Relaxed structures from a DFT study of HfCp2Me2 adsorbed on Ru(0001), with a quarter layer of O in hcp hollows (2×2)

They can include metastable forms and reference structures, such as a clean host or a free molecule. Learned potentials proposed many of the starting structures, and made any amorphous part.

A slab (C12H16HfO4Ru64), relaxed in r2SCAN+rVV10 with the first 32 atoms held:
97
Lattice="10.788 0 0 -5.394 9.3427 0 0 0 28" pbc="T T F"
Ru 0 1.557 5
Ru 2.697 1.557 5
Ru 5.394 1.557 5
Ru 8.091 1.557 5
Ru -1.349 3.893 5
Ru 1.349 3.893 5
Ru 4.045 3.893 5
Ru 6.743 3.893 5
Ru -2.697 6.229 5
Ru 0 6.229 5
Ru 2.697 6.229 5
Ru 5.394 6.229 5
Ru -4.045 8.564 5
Ru -1.349 8.564 5
Ru 1.349 8.564 5
Ru 4.045 8.564 5
Ru 1.349 0.779 7.126
Ru 4.045 0.779 7.126
Ru 6.743 0.779 7.126
Ru 9.44 0.779 7.126
Ru 0 3.114 7.126
Ru 2.697 3.114 7.126
Ru 5.394 3.114 7.126
Ru 8.091 3.114 7.126
Ru -1.349 5.45 7.126
Ru 1.349 5.45 7.126
Ru 4.045 5.45 7.126
Ru 6.743 5.45 7.126
Ru -2.697 7.786 7.126
Ru 0 7.786 7.126
Ru 2.697 7.786 7.126
Ru 5.394 7.786 7.126
Ru 0.007 1.553 9.214
Ru 5.4 1.555 9.215
Ru -2.692 6.224 9.215
Ru 2.707 6.223 9.213
Ru 2.7 1.53 9.274
Ru 8.097 1.53 9.272
Ru -1.322 3.901 9.272
Ru 1.326 3.903 9.268
Ru 4.074 3.904 9.273
Ru 6.717 3.907 9.27
Ru 0.004 6.2 9.261
Ru 5.398 6.198 9.273
Ru -4.02 8.575 9.274
Ru -1.372 8.578 9.261
Ru 1.375 8.575 9.262
Ru 4.025 8.579 9.268
Ru 2.698 3.116 11.269
Ru 8.09 3.115 11.268
Ru 1.281 5.396 11.348
Ru 0.001 7.784 11.295
Ru 5.393 7.783 11.269
Ru 2.709 7.87 11.349
Ru 1.433 0.73 11.367
Ru 3.966 0.745 11.355
Ru 6.833 0.741 11.353
Ru 9.363 0.735 11.364
Ru 0 3.202 11.364
Ru 5.394 3.203 11.369
Ru -1.271 5.39 11.352
Ru 4.127 5.403 11.373
Ru 6.665 5.405 11.369
Ru -2.708 7.872 11.354
O 0.006 1.554 12.499
O 5.403 1.55 12.512
O -2.688 6.223 12.511
O 2.693 6.23 12.52
C -0.025 7.792 13.446
H 0.913 7.229 13.651
H -0.947 7.261 13.703
H 0.007 8.853 13.712
H 0.711 4.766 14.347
H 2.831 8.778 14.275
H -1.852 5.428 14.743
H 6.389 1.25 14.971
C 0.286 5.117 15.28
C 2.378 8.874 15.255
C -1.071 5.461 15.491
C 6.807 0.496 15.624
H 3.825 0.383 15.723
H -2.478 8.211 15.669
Hf 0.261 7.593 15.764
C -1.636 8.719 16.151
H 3.324 7.226 16.402
C 2.625 8.047 16.371
C 0.985 5.326 16.487
H 2.036 5.141 16.647
C -1.212 5.878 16.832
C 6.466 0.276 16.978
H -1.896 8.837 17.208
H -2.126 6.209 17.298
C 1.816 8.509 17.443
H 5.75 0.845 17.549
C 0.06 5.806 17.451
H 1.794 8.103 18.443
H 0.278 6.042 18.481

A slab (C12H16HfO4Ru64), relaxed in r2SCAN+rVV10 with the first 32 atoms held:
97
Lattice="10.788 0 0 -5.394 9.3427 0 0 0 28" pbc="T T F"
Ru 0 1.557 5
Ru 2.697 1.557 5
Ru 5.394 1.557 5
Ru 8.091 1.557 5
Ru -1.349 3.893 5
Ru 1.349 3.893 5
Ru 4.045 3.893 5
Ru 6.743 3.893 5
Ru -2.697 6.229 5
Ru 0 6.229 5
Ru 2.697 6.229 5
Ru 5.394 6.229 5
Ru -4.045 8.564 5
Ru -1.349 8.564 5
Ru 1.349 8.564 5
Ru 4.045 8.564 5
Ru 1.349 0.779 7.126
Ru 4.045 0.779 7.126
Ru 6.743 0.779 7.126
Ru 9.44 0.779 7.126
Ru 0 3.114 7.126
Ru 2.697 3.114 7.126
Ru 5.394 3.114 7.126
Ru 8.091 3.114 7.126
Ru -1.349 5.45 7.126
Ru 1.349 5.45 7.126
Ru 4.045 5.45 7.126
Ru 6.743 5.45 7.126
Ru -2.697 7.786 7.126
Ru 0 7.786 7.126
Ru 2.697 7.786 7.126
Ru 5.394 7.786 7.126
Ru 0.006 1.553 9.214
Ru 5.401 1.555 9.215
Ru -2.693 6.224 9.214
Ru 2.706 6.224 9.214
Ru 2.7 1.53 9.271
Ru 8.096 1.53 9.274
Ru -1.323 3.901 9.272
Ru 1.326 3.904 9.268
Ru 4.075 3.904 9.273
Ru 6.718 3.907 9.27
Ru 0.004 6.201 9.261
Ru 5.399 6.198 9.273
Ru -4.021 8.575 9.271
Ru -1.37 8.577 9.26
Ru 1.375 8.575 9.264
Ru 4.024 8.578 9.271
Ru 2.698 3.116 11.269
Ru 8.09 3.116 11.269
Ru 1.279 5.395 11.348
Ru 0.001 7.784 11.298
Ru 5.394 7.784 11.269
Ru -2.709 7.869 11.348
Ru 1.434 0.73 11.363
Ru 3.966 0.746 11.351
Ru 6.833 0.741 11.358
Ru 9.364 0.735 11.366
Ru 0 3.203 11.365
Ru 5.394 3.203 11.37
Ru -1.273 5.393 11.35
Ru 4.13 5.401 11.37
Ru 6.669 5.408 11.371
Ru 2.71 7.873 11.355
O 0.009 1.554 12.499
O 5.399 1.55 12.512
O -2.684 6.23 12.521
O 2.697 6.224 12.51
C 0.014 7.792 13.452
H -0.947 7.26 13.625
H 0.911 7.227 13.725
H 0.013 8.851 13.727
H -2.679 9.081 14.174
H -1.162 4.798 14.332
H 1.477 5.189 14.604
H 4.618 1.306 15.203
C -0.656 5.088 15.244
C -2.315 9.048 15.195
C 0.739 5.293 15.389
C 4.08 0.538 15.741
Hf -0.367 7.537 15.756
H 2.408 7.987 15.776
H 6.988 0.207 15.908
H -3.491 7.386 16.078
C -2.732 8.143 16.195
C 1.582 8.515 16.266
C -1.266 5.339 16.492
H -2.32 5.26 16.706
C 0.989 5.671 16.725
C 4.273 0.164 17.091
H 1.953 5.903 17.146
H 1.812 8.543 17.336
C -0.25 5.714 17.409
C -1.996 8.431 17.375
H 4.977 0.609 17.776
H -2.099 7.93 18.325
H -0.391 5.958 18.451

A slab (C12H16HfO4Ru64), relaxed in r2SCAN+rVV10 with the first 32 atoms held:
97
Lattice="10.788 0 0 -5.394 9.3427 0 0 0 28" pbc="T T F"
Ru 0 1.557 5
Ru 2.697 1.557 5
Ru 5.394 1.557 5
Ru 8.091 1.557 5
Ru -1.349 3.893 5
Ru 1.349 3.893 5
Ru 4.045 3.893 5
Ru 6.743 3.893 5
Ru -2.697 6.229 5
Ru 0 6.229 5
Ru 2.697 6.229 5
Ru 5.394 6.229 5
Ru -4.045 8.564 5
Ru -1.349 8.564 5
Ru 1.349 8.564 5
Ru 4.045 8.564 5
Ru 1.349 0.779 7.126
Ru 4.045 0.779 7.126
Ru 6.743 0.779 7.126
Ru 9.44 0.779 7.126
Ru 0 3.114 7.126
Ru 2.697 3.114 7.126
Ru 5.394 3.114 7.126
Ru 8.091 3.114 7.126
Ru -1.349 5.45 7.126
Ru 1.349 5.45 7.126
Ru 4.045 5.45 7.126
Ru 6.743 5.45 7.126
Ru -2.697 7.786 7.126
Ru 0 7.786 7.126
Ru 2.697 7.786 7.126
Ru 5.394 7.786 7.126
Ru 0.005 1.552 9.214
Ru 5.403 1.552 9.214
Ru -2.691 6.224 9.214
Ru 2.704 6.226 9.216
Ru 2.702 1.53 9.262
Ru 8.096 1.527 9.273
Ru -1.324 3.904 9.271
Ru 1.327 3.906 9.26
Ru 4.072 3.904 9.264
Ru 6.721 3.907 9.27
Ru 0.003 6.202 9.271
Ru 5.399 6.201 9.274
Ru -4.02 8.572 9.271
Ru -1.371 8.575 9.268
Ru 1.378 8.576 9.273
Ru 4.021 8.579 9.27
Ru 1.424 0.721 11.35
Ru 3.976 0.724 11.348
Ru 2.698 3.114 11.299
Ru 8.091 3.112 11.269
Ru -0.011 3.197 11.348
Ru 0.001 7.787 11.268
Ru 5.393 7.787 11.269
Ru 6.828 0.729 11.37
Ru 9.366 0.736 11.372
Ru 5.407 3.202 11.354
Ru -1.263 5.401 11.364
Ru 1.268 5.417 11.351
Ru 4.135 5.412 11.359
Ru 6.667 5.406 11.366
Ru -2.697 7.874 11.364
Ru 2.697 7.874 11.37
O 0.015 1.557 12.523
O 5.396 1.554 12.509
O -2.688 6.226 12.499
O 2.701 6.222 12.511
C 2.71 3.117 13.456
H 1.78 2.527 13.617
H 3.638 2.603 13.724
H 2.646 4.171 13.743
H -0.046 4.22 14.157
H 1.76 0.01 14.292
H 4.358 0.619 14.562
C 2.243 0.33 15.208
C 0.284 4.163 15.188
H 1.687 5.878 15.337
C 3.617 0.649 15.351
Hf 2.328 2.786 15.753
H 5.047 3.496 15.815
C 1.193 5.043 15.813
H -0.779 2.365 15.937
H 4.091 4.971 15.999
C -0.092 3.175 16.124
C 4.172 3.926 16.316
C 1.62 0.509 16.46
H 0.576 0.342 16.677
C 3.841 1.026 16.691
H 4.784 1.333 17.113
C 1.367 4.615 17.151
C 0.572 3.461 17.347
C 2.604 0.956 17.38
H 4.392 3.932 17.389
H 2.008 5.078 17.885
H 0.477 2.904 18.266
H 2.448 1.174 18.425

A slab (C12H16HfO4Ru64), relaxed in r2SCAN+rVV10 with the first 32 atoms held:
97
Lattice="10.788 0 0 -5.394 9.3427 0 0 0 28" pbc="T T F"
Ru 0 1.557 5
Ru 2.697 1.557 5
Ru 5.394 1.557 5
Ru 8.091 1.557 5
Ru -1.349 3.893 5
Ru 1.349 3.893 5
Ru 4.045 3.893 5
Ru 6.743 3.893 5
Ru -2.697 6.229 5
Ru 0 6.229 5
Ru 2.697 6.229 5
Ru 5.394 6.229 5
Ru -4.045 8.564 5
Ru -1.349 8.564 5
Ru 1.349 8.564 5
Ru 4.045 8.564 5
Ru 1.349 0.779 7.126
Ru 4.045 0.779 7.126
Ru 6.743 0.779 7.126
Ru 9.44 0.779 7.126
Ru 0 3.114 7.126
Ru 2.697 3.114 7.126
Ru 5.394 3.114 7.126
Ru 8.091 3.114 7.126
Ru -1.349 5.45 7.126
Ru 1.349 5.45 7.126
Ru 4.045 5.45 7.126
Ru 6.743 5.45 7.126
Ru -2.697 7.786 7.126
Ru 0 7.786 7.126
Ru 2.697 7.786 7.126
Ru 5.394 7.786 7.126
Ru 0.005 1.555 9.214
Ru 5.404 1.555 9.214
Ru -2.69 6.221 9.214
Ru 2.705 6.224 9.217
Ru 2.713 1.536 9.26
Ru 8.094 1.531 9.266
Ru -1.324 3.904 9.266
Ru 1.33 3.905 9.262
Ru 4.067 3.906 9.287
Ru 6.717 3.908 9.275
Ru 0.002 6.198 9.273
Ru 5.393 6.204 9.287
Ru -4.019 8.561 9.26
Ru -1.369 8.576 9.261
Ru 1.377 8.577 9.273
Ru 4.026 8.575 9.261
Ru 1.444 0.724 11.307
Ru 3.986 0.724 11.342
Ru 9.381 0.754 11.342
Ru 2.676 3.108 11.309
Ru 8.095 3.113 11.266
Ru -0.01 3.179 11.344
Ru -0.001 7.786 11.267
Ru 5.389 7.807 11.309
Ru -2.68 7.866 11.345
Ru 6.84 0.729 11.364
Ru 5.402 3.2 11.366
Ru -1.257 5.391 11.366
Ru 1.266 5.416 11.355
Ru 4.133 5.4 11.373
Ru 6.673 5.401 11.366
Ru 2.686 7.875 11.355
O 5.408 1.541 12.495
O -2.676 6.227 12.496
O 2.696 6.229 12.485
O 0.095 1.505 12.615
H 2.484 2.254 13.136
H -4.787 8.399 13.136
H 1.309 3.677 13.476
H 4.193 8.725 13.508
H 8.692 2.418 13.829
C 2.015 2.95 13.879
C 5.182 8.481 13.9
H 3.871 0.734 14.203
H 2.802 3.453 14.441
H -2.948 7.811 14.354
H 5.145 7.555 14.475
Hf 0.723 1.147 14.817
C 9.2 2.29 14.776
C 3.183 0.462 14.991
H -0.392 4.153 14.952
C -2.955 8.619 15.072
H 8.475 0.294 15.437
C -0.679 3.195 15.358
C 9.096 1.159 15.614
C 2.893 1.244 16.142
C -3.721 8.663 16.27
H 3.316 2.208 16.375
C -0.212 2.625 16.566
H -4.396 7.896 16.617
C 9.937 1.367 16.727
C 2.002 0.513 16.946
H 0.49 3.078 17.249
H 10.059 0.689 17.556
H 1.604 0.835 17.895

A slab (C12H16HfO4Ru64), relaxed in r2SCAN+rVV10 with the first 32 atoms held:
97
Lattice="10.788 0 0 -5.394 9.3427 0 0 0 28" pbc="T T F"
Ru 0 1.557 5
Ru 2.697 1.557 5
Ru 5.394 1.557 5
Ru 8.091 1.557 5
Ru -1.349 3.893 5
Ru 1.349 3.893 5
Ru 4.045 3.893 5
Ru 6.743 3.893 5
Ru -2.697 6.229 5
Ru 0 6.229 5
Ru 2.697 6.229 5
Ru 5.394 6.229 5
Ru -4.045 8.564 5
Ru -1.349 8.564 5
Ru 1.349 8.564 5
Ru 4.045 8.564 5
Ru 1.349 0.779 7.126
Ru 4.045 0.779 7.126
Ru 6.743 0.779 7.126
Ru 9.44 0.779 7.126
Ru 0 3.114 7.126
Ru 2.697 3.114 7.126
Ru 5.394 3.114 7.126
Ru 8.091 3.114 7.126
Ru -1.349 5.45 7.126
Ru 1.349 5.45 7.126
Ru 4.045 5.45 7.126
Ru 6.743 5.45 7.126
Ru -2.697 7.786 7.126
Ru 0 7.786 7.126
Ru 2.697 7.786 7.126
Ru 5.394 7.786 7.126
Ru 0.002 1.552 9.223
Ru 5.403 1.55 9.218
Ru -2.69 6.225 9.211
Ru 2.702 6.228 9.218
Ru 2.702 1.537 9.258
Ru 8.093 1.529 9.257
Ru -1.326 3.905 9.262
Ru 1.334 3.901 9.256
Ru 4.059 3.899 9.272
Ru 6.725 3.906 9.274
Ru 0.003 6.2 9.276
Ru 5.399 6.204 9.278
Ru -4.018 8.57 9.261
Ru -1.371 8.575 9.272
Ru 1.374 8.574 9.267
Ru 4.021 8.576 9.254
Ru 1.402 0.738 11.344
Ru 9.378 0.744 11.342
Ru 2.692 3.108 11.316
Ru 8.104 3.105 11.269
Ru -0.01 3.162 11.343
Ru -0.001 7.785 11.271
Ru 5.393 7.805 11.275
Ru 2.693 7.869 11.35
Ru 3.961 0.727 11.355
Ru 6.825 0.73 11.351
Ru 5.404 3.205 11.355
Ru -1.26 5.401 11.356
Ru 1.265 5.405 11.356
Ru 4.135 5.407 11.361
Ru 6.669 5.403 11.36
Ru -2.691 7.875 11.352
O 5.397 1.541 12.476
O -2.679 6.231 12.486
O 2.696 6.232 12.485
O -0.024 1.514 12.72
C 2.771 3.137 13.45
H 5.792 7.524 13.499
H 1.932 2.56 13.846
H 3.704 2.692 13.805
H 8.109 3.573 13.823
H 2.702 4.164 13.819
H -0.048 4.121 13.942
H 2.574 8.489 14
H 2.229 0.069 14.109
H 7.211 0.741 14.104
C 5.802 8.157 14.388
C 7.984 0.099 14.538
Hf 10.031 1.081 14.619
C 8.788 3.301 14.626
C -0.626 3.613 14.702
C -3.993 9.103 14.734
H 4.044 7.389 15.505
C 4.904 8.037 15.471
H 2.271 9.22 15.567
C 8.425 2.628 15.819
C -0.126 3.109 15.919
C 1.112 0.233 16.029
H 7.44 2.265 16.061
H 0.892 3.204 16.264
C 5.333 8.916 16.486
H 1.697 0.952 16.581
C -1.21 2.51 16.619
H 4.859 9.049 17.446
H -1.161 2.055 17.596

A slab (C12H16HfO4Ru64), relaxed in r2SCAN+rVV10 with the first 32 atoms held:
97
Lattice="10.788 0 0 -5.394 9.3427 0 0 0 28" pbc="T T F"
Ru 0 1.557 5
Ru 2.697 1.557 5
Ru 5.394 1.557 5
Ru 8.091 1.557 5
Ru -1.349 3.893 5
Ru 1.349 3.893 5
Ru 4.045 3.893 5
Ru 6.743 3.893 5
Ru -2.697 6.229 5
Ru 0 6.229 5
Ru 2.697 6.229 5
Ru 5.394 6.229 5
Ru -4.045 8.564 5
Ru -1.349 8.564 5
Ru 1.349 8.564 5
Ru 4.045 8.564 5
Ru 1.349 0.779 7.126
Ru 4.045 0.779 7.126
Ru 6.743 0.779 7.126
Ru 9.44 0.779 7.126
Ru 0 3.114 7.126
Ru 2.697 3.114 7.126
Ru 5.394 3.114 7.126
Ru 8.091 3.114 7.126
Ru -1.349 5.45 7.126
Ru 1.349 5.45 7.126
Ru 4.045 5.45 7.126
Ru 6.743 5.45 7.126
Ru -2.697 7.786 7.126
Ru 0 7.786 7.126
Ru 2.697 7.786 7.126
Ru 5.394 7.786 7.126
Ru 0.006 1.558 9.224
Ru 5.4 1.552 9.211
Ru -2.687 6.225 9.217
Ru 2.7 6.224 9.217
Ru 2.705 1.531 9.261
Ru 8.091 1.53 9.262
Ru -1.323 3.905 9.257
Ru 1.328 3.908 9.254
Ru 4.07 3.901 9.277
Ru 6.723 3.902 9.275
Ru 0.004 6.201 9.267
Ru 5.397 6.214 9.272
Ru -4.026 8.572 9.257
Ru -1.369 8.579 9.271
Ru 1.374 8.575 9.276
Ru 4.031 8.572 9.256
Ru 1.406 0.758 11.348
Ru 9.391 0.759 11.34
Ru 2.684 3.106 11.269
Ru 8.107 3.107 11.272
Ru 0.002 3.183 11.343
Ru -0.002 7.786 11.271
Ru 5.396 7.792 11.316
Ru 3.967 0.731 11.354
Ru 6.826 0.725 11.355
Ru 5.394 3.201 11.361
Ru -1.264 5.404 11.352
Ru 1.273 5.408 11.35
Ru 4.127 5.391 11.361
Ru 6.67 5.397 11.357
Ru -2.694 7.883 11.354
Ru 2.694 7.881 11.355
O 5.399 1.539 12.486
O -2.679 6.231 12.481
O 2.692 6.23 12.479
O -0.002 1.594 12.729
C 5.388 7.7 13.45
H 7.715 2.897 13.61
H 3.084 2.849 13.769
H 4.518 7.142 13.807
H 6.298 7.217 13.815
H 5.342 8.716 13.849
H 2.295 0.282 13.963
H 8.421 0.328 14.036
H -0.765 5.101 14.042
H 1.002 5.024 14.092
C 8.24 2.503 14.48
C 2.536 2.403 14.596
C 0.086 4.649 14.561
C 2.148 1.051 14.711
C 8.571 1.151 14.722
Hf -0.007 2.383 14.652
C 8.6 3.259 15.618
H 0.073 5.046 15.585
H -2.32 4.322 15.736
C 2.154 3.072 15.783
C 1.5 0.883 15.951
C 9.152 1.069 16.003
H 2.317 4.115 15.997
H -4.292 9.297 16.329
H 9.495 0.165 16.48
C 1.515 2.137 16.622
C 9.166 2.377 16.561
H -1.258 2.648 17.54
H 1.121 2.336 17.606

A slab (C12H16HfO4Ru64), relaxed in r2SCAN+rVV10 with the first 32 atoms held:
97
Lattice="10.788 0 0 -5.394 9.3427 0 0 0 28" pbc="T T F"
Ru 0 1.557 5
Ru 2.697 1.557 5
Ru 5.394 1.557 5
Ru 8.091 1.557 5
Ru -1.349 3.893 5
Ru 1.349 3.893 5
Ru 4.045 3.893 5
Ru 6.743 3.893 5
Ru -2.697 6.229 5
Ru 0 6.229 5
Ru 2.697 6.229 5
Ru 5.394 6.229 5
Ru -4.045 8.564 5
Ru -1.349 8.564 5
Ru 1.349 8.564 5
Ru 4.045 8.564 5
Ru 1.349 0.779 7.126
Ru 4.045 0.779 7.126
Ru 6.743 0.779 7.126
Ru 9.44 0.779 7.126
Ru 0 3.114 7.126
Ru 2.697 3.114 7.126
Ru 5.394 3.114 7.126
Ru 8.091 3.114 7.126
Ru -1.349 5.45 7.126
Ru 1.349 5.45 7.126
Ru 4.045 5.45 7.126
Ru 6.743 5.45 7.126
Ru -2.697 7.786 7.126
Ru 0 7.786 7.126
Ru 2.697 7.786 7.126
Ru 5.394 7.786 7.126
Ru 0.007 1.552 9.22
Ru 5.4 1.562 9.219
Ru 1.321 3.907 9.247
Ru -2.691 6.224 9.22
Ru 2.704 6.224 9.22
Ru 2.702 1.524 9.259
Ru 8.097 1.525 9.257
Ru -1.317 3.905 9.25
Ru 4.065 3.909 9.269
Ru 6.724 3.912 9.263
Ru 0.005 6.2 9.258
Ru 5.399 6.193 9.258
Ru -4.02 8.575 9.269
Ru -1.371 8.585 9.266
Ru 1.377 8.582 9.267
Ru 4.025 8.58 9.263
Ru 9.385 0.747 11.35
Ru 2.675 3.108 11.275
Ru 8.102 3.118 11.254
Ru -0.001 3.197 11.34
Ru 5.399 3.172 11.34
Ru -1.252 5.408 11.341
Ru 1.259 5.415 11.336
Ru 0.002 7.792 11.257
Ru 5.396 7.776 11.297
Ru 1.416 0.736 11.352
Ru 3.971 0.735 11.36
Ru 6.826 0.737 11.361
Ru 4.121 5.41 11.401
Ru 6.673 5.413 11.417
Ru -2.68 7.891 11.356
Ru 2.684 7.895 11.353
O 5.4 1.542 12.505
O -2.583 6.26 12.496
O 2.605 6.263 12.487
O 0.021 1.587 12.693
C 5.423 6.285 13.114
H 3.109 3.287 13.238
H 5.402 7.411 13.269
H 8.224 3.59 13.473
H 4.535 5.909 13.639
H 6.293 5.948 13.689
H 8.019 0.991 14.192
C 2.527 3.127 14.158
C 8.579 3.132 14.395
H 1.551 5.11 14.456
Hf 0.155 2.219 14.633
H -4.163 8.99 14.596
H 3.19 1.098 14.752
C 8.439 1.787 14.791
C 1.802 4.135 14.848
H 4.876 8.849 14.844
C 2.687 2.019 15.007
C 0.381 0.045 15.164
C -1.567 3.847 15.432
H -1.326 4.9 15.415
C 8.967 1.669 16.098
C 2.084 2.343 16.248
C 1.572 3.656 16.156
H -4.844 9.15 16.218
C -1.353 2.938 16.5
H 9.007 0.764 16.682
H 1.068 4.2 16.938
H 2.036 1.698 17.112
H -0.909 3.168 17.456

The free adsorbate (C12H16Hf), relaxed in r2SCAN+rVV10:
29
C12H16Hf
Hf 0.091 0.047 -0.08
C -0.873 2.39 -0.136
C -1.907 1.519 -0.545
C -2.238 0.69 0.549
C -1.407 1.057 1.64
C -0.572 2.113 1.214
H -0.374 3.116 -0.76
H -2.344 1.476 -1.53
H -2.998 -0.075 0.558
H -1.426 0.621 2.627
H 0.186 2.601 1.806
C -0.074 -1.904 1.466
C -0.834 -2.234 0.314
C 0.062 -2.382 -0.768
C 1.367 -2.132 -0.292
C 1.285 -1.846 1.088
H -0.464 -1.743 2.459
H -1.903 -2.37 0.275
H -0.205 -2.614 -1.787
H 2.267 -2.124 -0.887
H 2.114 -1.596 1.732
C 2.083 0.989 0.334
H 2.118 2.005 -0.072
H 2.885 0.411 -0.138
H 2.335 1.066 1.398
C 0.185 0.204 -2.313
H -0.69 -0.203 -2.834
H 1.058 -0.334 -2.698
H 0.275 1.251 -2.621

A slab (C12H16HfO4Ru64), relaxed in rev-vdW-DF2 with the first 32 atoms held:
97
Lattice="10.8452 0 0 -5.4226 9.3922 0 0 0 28.1484" pbc="T T F"
Ru 0 1.565 5.027
Ru 2.711 1.565 5.027
Ru 5.423 1.565 5.027
Ru 8.134 1.565 5.027
Ru -1.356 3.914 5.027
Ru 1.356 3.914 5.027
Ru 4.066 3.914 5.027
Ru 6.779 3.914 5.027
Ru -2.711 6.262 5.027
Ru 0 6.262 5.027
Ru 2.711 6.262 5.027
Ru 5.423 6.262 5.027
Ru -4.066 8.609 5.027
Ru -1.356 8.609 5.027
Ru 1.356 8.609 5.027
Ru 4.066 8.609 5.027
Ru 1.356 0.783 7.164
Ru 4.066 0.783 7.164
Ru 6.779 0.783 7.164
Ru 9.49 0.783 7.164
Ru 0 3.131 7.164
Ru 2.711 3.131 7.164
Ru 5.423 3.131 7.164
Ru 8.134 3.131 7.164
Ru -1.356 5.479 7.164
Ru 1.356 5.479 7.164
Ru 4.066 5.479 7.164
Ru 6.779 5.479 7.164
Ru -2.711 7.827 7.164
Ru 0 7.827 7.164
Ru 2.711 7.827 7.164
Ru 5.423 7.827 7.164
Ru 2.713 1.54 9.318
Ru 8.138 1.54 9.321
Ru 0.006 1.561 9.265
Ru 5.429 1.563 9.266
Ru -1.332 3.921 9.318
Ru 1.335 3.924 9.314
Ru 4.094 3.924 9.319
Ru 6.755 3.927 9.317
Ru 0.004 6.236 9.309
Ru 5.427 6.234 9.32
Ru -2.707 6.257 9.264
Ru 2.72 6.257 9.265
Ru -4.045 8.62 9.319
Ru -1.376 8.622 9.307
Ru 1.38 8.62 9.312
Ru 4.047 8.622 9.317
Ru 2.713 3.132 11.331
Ru 8.133 3.132 11.331
Ru 5.423 7.825 11.331
Ru 1.439 0.734 11.424
Ru 6.867 0.746 11.417
Ru 9.416 0.741 11.425
Ru 3.989 0.752 11.409
Ru -0.001 3.216 11.421
Ru 5.421 3.216 11.429
Ru -1.282 5.421 11.409
Ru 1.289 5.425 11.408
Ru 4.15 5.43 11.43
Ru 6.707 5.439 11.431
Ru -0.001 7.826 11.363
Ru -2.724 7.907 11.408
Ru 2.724 7.911 11.414
O 0.009 1.563 12.566
O 5.426 1.558 12.579
O -2.696 6.261 12.588
O 2.712 6.257 12.578
C 0.022 7.832 13.524
H -0.934 7.278 13.717
H 0.941 7.283 13.786
H 0.003 8.901 13.791
H -0.377 4.832 14.278
H -3.008 8.625 14.393
H 4.221 1.171 14.873
H 2.045 5.602 15.152
C -0.143 5.17 15.289
C -2.51 8.809 15.346
C 3.863 0.442 15.6
H 6.958 0.368 15.847
C 1.137 5.569 15.752
Hf -0.328 7.634 15.849
H 2.436 8.224 15.897
H -2.124 5.074 16.311
C 1.566 8.76 16.313
C -1.065 5.314 16.355
C -2.682 8.064 16.538
H -3.355 7.22 16.665
C 4.274 0.335 16.953
C 1.013 5.944 17.116
H 1.764 8.911 17.388
H 4.993 0.976 17.453
C -0.348 5.789 17.492
C -1.835 8.627 17.535
H 1.817 6.299 17.754
H -0.763 5.972 18.48
H -1.754 8.299 18.568

A slab (C12H16HfO4Ru64), relaxed in vdW-DF2 with the first 32 atoms held:
97
Lattice="11.1785 0 0 -5.5893 9.6809 0 0 0 29.0136" pbc="T T F"
Ru 0 1.613 5.181
Ru 2.795 1.613 5.181
Ru 5.589 1.613 5.181
Ru 8.384 1.613 5.181
Ru -1.398 4.034 5.181
Ru 1.398 4.034 5.181
Ru 4.191 4.034 5.181
Ru 6.987 4.034 5.181
Ru -2.795 6.455 5.181
Ru 0 6.455 5.181
Ru 2.795 6.455 5.181
Ru 5.589 6.455 5.181
Ru -4.191 8.874 5.181
Ru -1.398 8.874 5.181
Ru 1.398 8.874 5.181
Ru 4.191 8.874 5.181
Ru 1.398 0.807 7.384
Ru 4.191 0.807 7.384
Ru 6.987 0.807 7.384
Ru 9.782 0.807 7.384
Ru 0 3.227 7.384
Ru 2.795 3.227 7.384
Ru 5.589 3.227 7.384
Ru 8.384 3.227 7.384
Ru -1.398 5.647 7.384
Ru 1.398 5.647 7.384
Ru 4.191 5.647 7.384
Ru 6.987 5.647 7.384
Ru -2.795 8.068 7.384
Ru 0 8.068 7.384
Ru 2.795 8.068 7.384
Ru 5.589 8.068 7.384
Ru 0.005 1.61 9.54
Ru 5.596 1.612 9.542
Ru -2.791 6.449 9.541
Ru 2.803 6.45 9.542
Ru 2.796 1.583 9.607
Ru 8.388 1.582 9.61
Ru -1.369 4.044 9.606
Ru 1.371 4.047 9.602
Ru 4.225 4.048 9.61
Ru 6.958 4.051 9.606
Ru 0.003 6.427 9.603
Ru 5.594 6.419 9.61
Ru -4.165 8.888 9.607
Ru -1.42 8.887 9.601
Ru 1.424 8.886 9.607
Ru 4.166 8.89 9.604
Ru 2.795 3.229 11.67
Ru 8.382 3.229 11.67
Ru 0 8.068 11.717
Ru 5.589 8.065 11.67
Ru 1.494 0.751 11.779
Ru 4.096 0.77 11.762
Ru 7.092 0.764 11.771
Ru 9.695 0.758 11.78
Ru -0.001 3.326 11.776
Ru 5.588 3.329 11.787
Ru -1.309 5.577 11.763
Ru 1.318 5.582 11.76
Ru 4.291 5.59 11.788
Ru 6.901 5.598 11.788
Ru -2.81 8.165 11.76
Ru 2.812 8.169 11.765
O 0.009 1.611 12.912
O 5.591 1.603 12.92
O 2.794 6.449 12.921
O -2.776 6.455 12.929
C 0.025 8.077 14.007
H -0.871 7.45 14.108
H 0.991 7.614 14.174
H -0.077 9.141 14.197
H -0.341 4.913 14.894
H -2.996 8.782 14.868
H 2.13 5.836 15.406
H 4.203 1.109 15.643
C 0.007 5.292 15.845
C -2.569 8.907 15.852
C 1.32 5.774 16.12
C 3.867 0.293 16.266
Hf -0.267 7.819 16.388
H 2.426 8.744 16.401
H 6.95 0.477 16.451
C 1.519 9.154 16.861
C -0.761 5.394 17.035
H -3.352 7.136 16.957
C -2.747 8.029 16.955
H -1.789 5.089 17.151
C 1.367 6.166 17.485
C 4.201 0.085 17.633
H 1.723 9.269 17.932
H 2.224 6.57 17.998
C 0.077 5.947 18.053
C -2.013 8.558 18.061
H 4.824 0.725 18.236
H -0.201 6.118 19.081
H -1.975 8.143 19.056
